Relaxed crystal structures

Ba16InGa7Nb8O48 (Fm-3m), relaxed in r2SCAN:
{"group": "Fm-3m", "cell": {"a": 16.191}, "sites": [["Ba", "32f", 0.1259, 0.1259, 0.1259], ["Ba", "32f", 0.3748, 0.3748, 0.3748], ["In", "4a", 0, 0, 0], ["Ga", "4b", 0.5, 0.5, 0.5], ["Ga", "24d", 0, 0.25, 0.25], ["Nb", "24e", 0.2524, 0, 0], ["Nb", "8c", 0.25, 0.25, 0.25], ["O", "24e", 0.1315, 0, 0], ["O", "24e", 0.3754, 0, 0], ["O", "48g", 0.1261, 0.25, 0.25], ["O", "96j", 0, 0.1244, 0.2509]]}

Ba16Ga8TaNb7O48 (Fm-3m), relaxed in r2SCAN:
{"group": "Fm-3m", "cell": {"a": 16.127}, "sites": [["Ba", "32f", 0.1251, 0.1251, 0.1251], ["Ba", "32f", 0.3751, 0.3751, 0.3751], ["Ta", "4a", 0, 0, 0], ["Nb", "4b", 0.5, 0.5, 0.5], ["Nb", "24d", 0, 0.25, 0.25], ["Ga", "24e", 0.2498, 0, 0], ["Ga", "8c", 0.25, 0.25, 0.25], ["O", "24e", 0.124, 0, 0], ["O", "24e", 0.3758, 0, 0], ["O", "48g", 0.1242, 0.25, 0.25], ["O", "96j", 0, 0.1258, 0.25]]}

Ba16ScGa7Nb8O48 (Fm-3m), relaxed in r2SCAN:
{"group": "Fm-3m", "cell": {"a": 16.173}, "sites": [["Ba", "32f", 0.1257, 0.1257, 0.1257], ["Ba", "32f", 0.3749, 0.3749, 0.3749], ["Sc", "4a", 0, 0, 0], ["Ga", "4b", 0.5, 0.5, 0.5], ["Ga", "24d", 0, 0.25, 0.25], ["Nb", "24e", 0.2516, 0, 0], ["Nb", "8c", 0.25, 0.25, 0.25], ["O", "24e", 0.1295, 0, 0], ["O", "24e", 0.3751, 0, 0], ["O", "48g", 0.126, 0.25, 0.25], ["O", "96j", 0, 0.1243, 0.2505]]}

Ba16Ga8TaNb7O48 (P3m1), relaxed in r2SCAN:
{"group": "P3m1", "cell": {"a": 5.749, "c": 37.584}, "sites": [["Ba", "1a", 0, 0, 0], ["Ba", "1b", "1/3", "2/3", 0.0565], ["Ba", "1c", "2/3", "1/3", 0.1247], ["Ba", "1a", 0, 0, 0.1909], ["Ba", "1b", "1/3", "2/3", 0.2501], ["Ba", "1a", 0, 0, 0.3065], ["Ba", "1c", "2/3", "1/3", 0.3745], ["Ba", "1b", "1/3", "2/3", 0.4408], ["Ba", "1a", 0, 0, 0.5001], ["Ba", "1b", "1/3", "2/3", 0.5565], ["Ba", "1c", "2/3", "1/3", 0.6245], ["Ba", "1a", 0, 0, 0.6908], ["Ba", "1b", "1/3", "2/3", 0.7501], ["Ba", "1a", 0, 0, 0.8065], ["Ba", "1c", "2/3", "1/3", 0.8745], ["Ba", "1b", "1/3", "2/3", 0.9408], ["Ga", "1c", "2/3", "1/3", 0.0372], ["Ta", "1a", 0, 0, 0.0955], ["Ga", "1b", "1/3", "2/3", 0.1547], ["Nb", "1c", "2/3", "1/3", 0.2148], ["Ga", "1c", "2/3", "1/3", 0.287], ["Nb", "1b", "1/3", "2/3", 0.3455], ["Ga", "1a", 0, 0, 0.4048], ["Nb", "1c", "2/3", "1/3", 0.4648], ["Ga", "1c", "2/3", "1/3", 0.5371], ["Nb", "1a", 0, 0, 0.5956], ["Ga", "1b", "1/3", "2/3", 0.6549], ["Nb", "1c", "2/3", "1/3", 0.7148], ["Ga", "1c", "2/3", "1/3", 0.7871], ["Nb", "1b", "1/3", "2/3", 0.8456], ["Ga", "1a", 0, 0, 0.9049], ["Nb", "1c", "2/3", "1/3", 0.9649], ["O", "3d", 0.5143, 0.4857, -0.0003], ["O", "3d", 0.8356, 0.1644, 0.0639], ["O", "3d", 0.1648, 0.8352, 0.1248], ["O", "3d", 0.4991, 0.5009, 0.1862], ["O", "3d", 0.8191, 0.1809, 0.2496], ["O", "3d", 0.4981, 0.5019, 0.3139], ["O", "3d", 0.1684, 0.8316, 0.3749], ["O", "3d", 0.8342, 0.1658, 0.4363], ["O", "3d", 0.5142, 0.4858, 0.4996], ["O", "3d", 0.8353, 0.1647, 0.5639], ["O", "3d", 0.1649, 0.8351, 0.6249], ["O", "3d", 0.4991, 0.5009, 0.6863], ["O", "3d", 0.8191, 0.1809, 0.7496], ["O", "3d", 0.4981, 0.5019, 0.8139], ["O", "3d", 0.1684, 0.8316, 0.875], ["O", "3d", 0.8342, 0.1658, 0.9363]]}

Ba16Ga8TaNb7O48 (I4mm), relaxed in r2SCAN:
{"group": "I4mm", "cell": {"a": 11.418, "c": 16.154}, "sites": [["Ba", "8d", 0.2483, 0, 0.122], ["Ba", "8d", 0.2535, 0, 0.3788], ["Ba", "8d", 0.2522, 0, 0.6265], ["Ba", "8d", 0.2438, 0, 0.8817], ["Ga", "2a", 0, 0, -0.0019], ["Ta", "2a", 0, 0, 0.2502], ["Nb", "2a", 0, 0, 0.5061], ["Ga", "2a", 0, 0, 0.755], ["Nb", "4b", 0, 0.5, 0.0018], ["Ga", "4b", 0, 0.5, 0.2522], ["Ga", "8c", 0.2471, 0.2471, 0.0023], ["Nb", "8c", 0.254, 0.254, 0.2523], ["O", "2a", 0, 0, 0.1309], ["O", "2a", 0, 0, 0.3768], ["O", "2a", 0, 0, 0.6278], ["O", "2a", 0, 0, 0.8744], ["O", "4b", 0, 0.5, 0.1263], ["O", "4b", 0, 0.5, 0.3781], ["O", "8c", 0.2502, 0.2502, 0.1291], ["O", "8c", 0.2489, 0.2489, 0.3754], ["O", "8c", 0.1258, 0.1258, 0.0028], ["O", "8c", 0.1234, 0.1234, 0.253], ["O", "8c", 0.1238, 0.1238, 0.5025], ["O", "8c", 0.1256, 0.1256, 0.7513], ["O", "16e", 0.3768, 0.1245, 0.0022], ["O", "16e", 0.3732, 0.1262, 0.2522]]}
